Relaxed surfaces of Sr2SiHfO6 (Fm-3m)

Miller indices refer to the conventional cell with roughly a = 7.7 Å. A slab's termination, or an adsorbate's site, needn't be the most stable one. Unless it was free, the lattice is the bulk crystal's, which may come from another functional.

A (311) slab (10 Hf, 60 O, 10 Si and 20 Sr atoms), relaxed in r2SCAN with the first 38 atoms held:
100
Lattice="9.4784 0 0 3.1595 10.4788 0 0 0 27.0671" pbc="T T F"
O 1.474 0.889 11.745
O 2.317 3.684 11.745
O 3.054 6.128 11.745
O 3.897 8.923 11.745
Sr 6.319 0.953 11.783
Sr 7.899 6.192 11.783
O 7.056 3.588 11.9
O 8.636 8.828 11.9
Hf 3.159 1.905 12.367
Hf 4.739 7.145 12.367
O 8.741 0.222 12.833
O 10.321 5.462 12.833
O 4.002 0.127 12.989
O 4.845 2.921 12.989
Sr 9.478 2.858 12.95
O 5.582 5.366 12.989
Sr 11.058 8.097 12.95
O 6.424 8.161 12.989
Si 6.319 3.81 13.534
Si 7.899 9.05 13.534
O 7.056 2.255 14.078
O 7.793 4.699 14.078
Sr 3.159 4.763 14.117
O 8.636 7.494 14.078
O 9.373 9.939 14.078
Sr 4.739 10.002 14.117
O 2.317 2.159 14.234
O 3.897 7.399 14.234
Hf 7.899 0.476 14.7
Hf 9.478 5.716 14.7
O 5.582 4.033 15.167
O 7.162 9.272 15.167
Sr 4.739 1.429 15.284
O 9.584 1.493 15.323
O 10.321 3.937 15.323
Sr 6.319 6.668 15.284
O 11.164 6.732 15.323
O 11.901 9.177 15.323
O 2.199 5.126 6.713
Hf 3.504 4.426 7.826
O 3.897 2.336 8.018
Sr 9.787 5.691 8.122
O 8.965 2.877 8.275
O 10.596 8.353 8.268
Sr 8.048 0.425 8.379
O 4.956 5.592 8.376
O 5.649 7.99 8.384
Si 6.305 6.645 9.029
Si 4.854 1.538 9.087
O 8.518 10.467 9.063
O 7.224 5.184 9.201
Sr 3.343 7.769 9.225
O 6.193 2.404 9.382
O 7.846 7.487 9.423
Sr 1.471 2.232 9.52
O 2.456 4.774 9.461
O 3.818 10.299 9.566
Hf 7.981 3.406 9.876
Hf 9.519 8.499 9.898
Sr 6.233 9.44 10.354
O 3.947 1.625 10.464
O 9.642 4.358 10.632
O 5.646 6.733 10.597
O 10.403 6.745 10.566
O 8.686 1.6 10.71
O 11.07 9.666 10.683
Sr 4.812 4.343 10.783
Si 9.447 0.005 11.177
Si 1.584 5.237 11.227
Si 1.595 2.371 15.834
Si 3.171 7.616 15.885
Sr 7.844 3.425 16.291
O 2.333 0.865 16.442
O 3.936 6.075 16.368
O 4.688 8.537 16.364
O 2.96 3.257 16.509
O 8.51 5.873 16.473
O 7.088 0.696 16.608
Sr 9.542 8.443 16.73
Hf 4.63 4.358 17.207
Hf 6.338 9.517 17.165
O 2.504 7.85 17.503
Sr 3.204 10.303 17.532
O 10.034 2.449 17.65
O 5.6 2.55 17.681
O 7.067 7.702 17.658
O 6.319 5.424 17.821
Sr 10.976 5.479 17.858
O 5.017 0.045 17.974
Si 6.259 1.102 17.978
Si 7.894 6.142 18.035
O 8.419 4.54 18.703
O 9.172 6.915 18.692
Sr 4.651 7.223 18.695
O 3.629 4.711 18.831
O 5.242 9.819 18.773
Sr 2.749 1.987 18.959
O 7.472 1.239 19.072
Hf 8.944 2.754 19.265
O 0.924 2.573 20.395

A (100) slab (3 Hf, 18 O, 3 Si and 6 Sr atoms), relaxed in r2SCAN with the first 10 atoms held:
30
Lattice="5.4724 0 0 0 5.4724 0 0 0 25.2031" pbc="T T F"
Hf 0 0 11.57
O 1.459 1.459 11.57
O 4.013 1.459 11.57
Si 2.736 2.736 11.57
O 1.459 4.013 11.57
O 4.013 4.013 11.57
O 2.736 2.736 13.375
Sr 2.736 0 13.504
Sr 0 2.736 13.504
O 0 0 13.634
O 1.258 1.258 7.683
O 4.215 1.258 7.683
Hf 2.736 2.736 7.692
O 1.258 4.215 7.683
O 4.215 4.215 7.683
Si 0 0 7.864
Sr 2.736 0 9.529
Sr 0 2.736 9.529
O 0 0 9.55
O 2.736 2.736 9.676
O 1.279 1.279 15.449
O 4.194 1.279 15.449
O 1.279 4.194 15.449
O 4.194 4.194 15.449
Si 0 0 15.497
Hf 2.736 2.736 15.458
O 0 0 17.277
Sr 2.736 0 17.26
Sr 0 2.736 17.26
O 2.736 2.736 17.509

A (210) slab (6 Hf, 36 O, 6 Si and 12 Sr atoms), relaxed in r2SCAN:
60
Lattice="7.7391 0 0 -3.8695 8.6526 0 0 0 25.8987" pbc="T T F"
O -0.307 1.923 7.781
O 4.99 3.79 7.827
Sr -1.991 6.17 7.881
O 2.258 3.3 8.495
O 4.013 7.646 8.531
Hf 0.269 3.426 8.722
Sr 5.774 0.503 8.826
O -0.234 7.799 8.758
Si 3.84 3.587 8.907
Sr 1.863 0.7 9.411
O -0.219 5.292 9.384
O 3.827 4.926 9.841
O 4.146 2.341 9.949
Si -0.076 6.945 10.259
O 1.699 6.892 10.319
Hf 3.742 6.95 10.354
O 0.033 2.727 10.521
O -1.883 6.862 10.477
O -0.055 0.207 11.105
O -0.044 8.465 11.239
Sr -1.878 4.384 11.334
Sr 1.869 4.437 11.433
O 1.843 1.764 11.935
Hf 3.928 1.678 11.982
O -0.008 5.994 11.993
Si 0.013 1.705 12.058
O 5.97 1.781 12.121
O 3.751 6.131 12.337
O 3.823 3.61 12.856
Sr -1.913 7.755 12.927
O 0.046 3.312 13.042
Sr 1.913 7.819 12.972
O 0.118 0.791 13.562
O -2.1 5.141 13.778
Si 3.857 5.217 13.84
O 3.877 0.928 13.906
Hf -0.058 5.244 13.917
O 2.026 5.158 13.964
Sr 2.001 2.485 14.466
Sr 5.747 2.538 14.565
O 0.044 7.109 14.66
O 3.925 6.715 14.793
O 5.752 0.06 15.421
O 3.836 4.195 15.378
Hf -3.742 8.624 15.545
O 2.171 0.03 15.58
Si 0.076 8.63 15.64
O -0.277 4.581 15.95
O 0.043 1.996 16.058
O 4.089 1.63 16.515
Sr 2.006 6.222 16.488
Si 0.03 3.335 16.992
Sr -1.905 6.419 17.072
O 0.234 7.776 17.141
Hf 3.601 3.497 17.177
O 1.611 3.622 17.404
O 3.726 7.929 17.368
Sr 5.86 0.752 18.018
O -1.121 3.132 18.072
O 4.177 4.999 18.117

A (110) slab (4 Hf, 24 O, 4 Si and 8 Sr atoms), relaxed in r2SCAN:
40
Lattice="5.4724 0 0 0 7.7391 0 0 0 26.5275" pbc="T T F"
O 1.394 7.675 7.747
O 4.272 7.674 7.793
Sr 0.099 5.807 7.973
O 2.859 5.301 8.647
O 2.83 2.403 8.871
Sr 0.085 1.571 8.961
Hf 2.816 7.443 8.965
Si 2.62 3.886 9.467
O 1.04 3.992 9.968
O 1.347 0.007 10.591
O 4.174 0.01 10.688
O 3.644 4 10.732
Si 0.067 0.015 11.813
O 0.018 1.874 11.812
Hf 5.446 3.969 11.819
Sr 2.79 1.826 11.903
O 0.035 5.989 11.965
Sr 2.782 5.967 12.08
O 1.347 0.085 13.135
O 1.5 3.929 13.185
O 4.237 0.06 13.327
O 4.083 3.955 13.377
Sr 0.046 2.097 14.431
O 2.771 2.12 14.547
Sr 0.054 5.695 14.609
Hf 2.71 0.099 14.693
Si 2.803 3.884 14.699
O 2.755 5.743 14.7
O 0.908 0.13 15.78
O 1.438 3.879 15.824
O 4.083 3.877 15.921
O 3.776 0.123 16.544
Si 5.356 0.017 17.045
Hf 0.08 3.573 17.547
Sr 2.821 5.441 17.551
O 0.094 6.273 17.641
O 0.123 1.432 17.865
Sr 2.835 1.937 18.539
O 1.535 3.804 18.719
O 4.13 3.805 18.765

A (311) slab (5 Hf, 30 O, 5 Si and 10 Sr atoms), relaxed in r2SCAN with the first 16 atoms held:
50
Lattice="5.4724 0 0 -2.7362 9.0749 0 0 0 27.0671" pbc="T T F"
Si 2.736 0.825 11.822
O 1.459 1.98 12.367
O 4.013 1.98 12.367
Sr 0 6.6 12.406
O 2.736 6.545 12.523
Hf 0 3.3 12.989
O 2.736 0.055 13.456
Sr 0 0 13.573
O 1.459 4.62 13.611
O 4.013 4.62 13.611
Si 2.736 5.775 14.156
Sr 2.736 2.475 14.739
O -1.459 6.93 14.7
O 1.459 6.93 14.7
O 0 2.42 14.856
Hf 0 8.25 15.323
O 2.74 1.122 7.292
Sr 2.735 5.952 7.835
O -0.001 5.956 7.904
Hf 2.737 2.601 8.433
Sr 0.001 8.26 8.732
O 1.26 3.845 8.793
O 4.213 3.844 8.795
O 2.736 8.221 8.779
Si 0 5.044 9.349
O -1.304 6.066 10.085
O 1.303 6.067 10.084
Sr 0 1.662 10.159
O 2.736 1.653 10.155
Hf 2.736 7.462 10.625
O 0 4.096 11.068
Sr 2.736 4.214 11.273
O -1.272 8.793 11.254
O 1.271 8.793 11.253
O 2.736 4.982 15.822
O 1.297 0.485 15.943
O 4.175 0.486 15.942
Sr -0.001 4.86 15.863
Si -0.001 1.601 16.639
O 1.317 2.803 17.099
O 4.155 2.804 17.098
O 0 7.321 17.143
Sr 2.736 7.556 17.17
Hf 2.735 4.153 17.591
O -0.001 0.735 18.096
O -1.324 5.485 18.325
O 1.322 5.485 18.327
Sr 2.732 0.623 18.396
Si -0.001 6.429 18.58
O -0.005 7.575 19.652

A (100) slab (5 Hf, 30 O, 5 Si and 10 Sr atoms), relaxed in r2SCAN with the first 20 atoms held:
50
Lattice="5.4724 0 0 0 5.4724 0 0 0 32.9422" pbc="T T F"
O 2.736 2.736 13.375
Sr 2.736 0 13.504
Sr 0 2.736 13.504
O 0 0 13.634
Si 0 0 15.439
O 1.277 1.277 15.439
O 4.196 1.277 15.439
Hf 2.736 2.736 15.439
O 1.277 4.196 15.439
O 4.196 4.196 15.439
O 0 0 17.245
Sr 2.736 0 17.374
Sr 0 2.736 17.374
O 2.736 2.736 17.503
Hf 0 0 19.309
O 1.459 1.459 19.309
O 4.013 1.459 19.309
Si 2.736 2.736 19.309
O 1.459 4.013 19.309
O 4.013 4.013 19.309
O 1.257 1.257 7.687
O 4.216 1.257 7.687
Hf 2.736 2.736 7.691
O 1.257 4.216 7.687
O 4.216 4.216 7.687
Si 0 0 7.871
Sr 2.736 0 9.523
Sr 0 2.736 9.523
O 0 0 9.562
O 2.736 2.736 9.668
Hf 0 0 11.586
O 1.466 1.466 11.554
O 4.006 1.466 11.554
Si 2.736 2.736 11.575
O 1.466 4.006 11.554
O 4.006 4.006 11.554
O 2.736 2.736 21.105
Sr 2.736 0 21.222
Sr 0 2.736 21.222
O 0 0 21.381
Si 0 0 23.233
O 1.279 1.279 23.182
O 4.193 1.279 23.182
Hf 2.736 2.736 23.194
O 1.279 4.193 23.182
O 4.193 4.193 23.182
O 0 0 25.011
Sr 2.736 0 24.992
Sr 0 2.736 24.992
O 2.736 2.736 25.242

A (311) slab (16 Hf, 96 O, 16 Si and 32 Sr atoms), relaxed in r2SCAN with the first 58 atoms held:
160
Lattice="9.4784 0 0 3.1595 10.4788 0 0 0 34.0674" pbc="T T F"
O 7.056 2.255 14.078
O 7.793 4.699 14.078
Sr 3.159 4.763 14.117
O 8.636 7.494 14.078
O 9.373 9.939 14.078
Sr 4.739 10.002 14.117
O 2.317 2.159 14.234
O 3.897 7.399 14.234
Hf 7.899 0.476 14.7
Hf 9.478 5.716 14.7
O 5.582 4.033 15.167
O 7.162 9.272 15.167
Sr 4.739 1.429 15.284
O 9.584 1.493 15.323
O 10.321 3.937 15.323
Sr 6.319 6.668 15.284
O 11.164 6.732 15.323
O 11.901 9.177 15.323
Si 1.58 2.382 15.867
Si 3.159 7.621 15.867
O 2.317 0.826 16.411
O 3.054 3.271 16.411
O 3.897 6.065 16.411
O 4.634 8.51 16.411
Sr 7.899 3.334 16.45
Sr 9.478 8.574 16.45
O 7.056 0.73 16.567
O 8.636 5.97 16.567
Hf 4.739 4.287 17.034
Hf 6.319 9.526 17.034
O 0.843 2.604 17.5
O 2.422 7.843 17.5
Sr 0 0 17.617
Sr 1.58 5.239 17.617
O 4.845 0.064 17.656
O 5.582 2.508 17.656
O 6.424 5.303 17.656
O 7.162 7.748 17.656
Si 6.319 0.953 18.2
Si 7.899 6.192 18.2
O 7.793 1.842 18.745
O 8.636 4.636 18.745
O 9.373 7.081 18.745
O 10.216 9.876 18.745
Sr 3.159 1.905 18.784
Sr 4.739 7.145 18.784
O 3.897 4.541 18.901
O 5.476 9.78 18.901
Hf 9.478 2.858 19.367
Hf 11.058 8.097 19.367
O 5.582 1.175 19.834
O 7.162 6.414 19.834
O 0.843 1.079 19.989
Sr 6.319 3.81 19.95
O 1.685 3.874 19.989
O 2.422 6.319 19.989
Sr 7.899 9.05 19.95
O 3.265 9.113 19.989
O 2.211 5.115 6.716
Hf 3.503 4.413 7.844
O 3.901 2.333 8.045
Sr 9.782 5.668 8.109
O 10.613 8.373 8.23
O 8.968 2.874 8.28
Sr 8.055 0.449 8.362
O 4.934 5.588 8.425
O 5.634 7.977 8.407
Si 6.301 6.634 9.05
O 8.519 10.452 9.034
Si 4.851 1.522 9.117
O 7.236 5.185 9.154
Sr 3.331 7.754 9.235
O 6.195 2.384 9.406
O 7.855 7.487 9.397
Sr 1.479 2.238 9.543
O 2.421 4.747 9.46
O 3.809 10.324 9.557
Hf 9.514 8.523 9.831
Hf 7.965 3.419 9.866
Sr 6.231 9.44 10.321
O 3.935 1.575 10.482
O 10.41 6.758 10.543
O 9.634 4.362 10.638
O 5.694 6.72 10.638
O 8.678 1.612 10.736
O 11.057 9.681 10.67
Sr 4.792 4.333 10.82
Si 9.44 0.008 11.163
Si 1.6 5.223 11.205
O 3.087 6.077 11.676
O 3.864 8.885 11.67
O 1.461 0.882 11.758
O 2.321 3.663 11.762
Sr 7.971 6.233 11.773
O 8.623 8.846 11.847
Sr 6.386 0.94 11.854
O 7.042 3.667 11.867
Hf 3.128 1.868 12.42
Hf 4.725 7.172 12.398
O 8.754 0.19 12.849
O 10.338 5.49 12.816
Sr 9.425 2.869 12.908
Sr 11.016 8.125 12.871
O 4.006 0.138 13.008
O 4.844 2.904 12.97
O 6.406 8.175 12.987
O 5.54 5.372 13.05
Si 6.328 3.829 13.526
Si 7.895 9.055 13.492
Si 4.727 10.017 20.544
Si 3.18 4.77 20.574
O 3.068 0.395 21.037
O 4.655 5.673 21.042
O 3.915 3.21 21.081
O 5.479 8.431 21.095
Sr 7.939 0.49 21.188
O 8.595 3.109 21.219
Sr 9.54 5.682 21.166
O 10.238 8.38 21.247
Hf 6.332 6.627 21.649
Hf 4.758 1.438 21.67
O 2.494 5.041 22.221
Sr 3.104 7.668 22.225
O 4.002 10.223 22.198
Sr 1.533 2.433 22.286
O 7.151 4.88 22.315
O 8.033 7.641 22.32
O 6.398 2.418 22.388
O 8.684 10.088 22.388
Si 9.487 8.558 22.848
Si 7.905 3.335 22.902
O 9.44 4.268 23.344
Sr 6.272 9.598 23.264
O 3.723 1.596 23.433
O 8.689 1.799 23.373
O 10.261 7.063 23.453
O 10.853 9.469 23.523
O 5.494 6.861 23.586
Sr 4.796 4.159 23.747
Hf 9.381 0.07 24.236
Hf 1.619 5.256 24.215
O 7.26 3.579 24.513
Sr 7.935 6.03 24.521
O 2.314 3.422 24.663
O 8.465 8.607 24.661
O 4.007 8.731 24.682
Sr 6.227 1.172 24.843
O 1.569 1.143 24.86
Si 3.147 1.849 25.01
O 3.44 6.225 25.015
Si 4.68 7.283 24.957
O 3.694 0.242 25.657
O 4.43 2.617 25.666
Sr 9.387 2.945 25.711
O 8.361 0.429 25.846
O 9.969 5.536 25.792
O 5.897 7.429 26.049
Sr 10.645 8.207 25.978
Hf 7.36 8.944 26.256
O 8.814 8.796 27.4
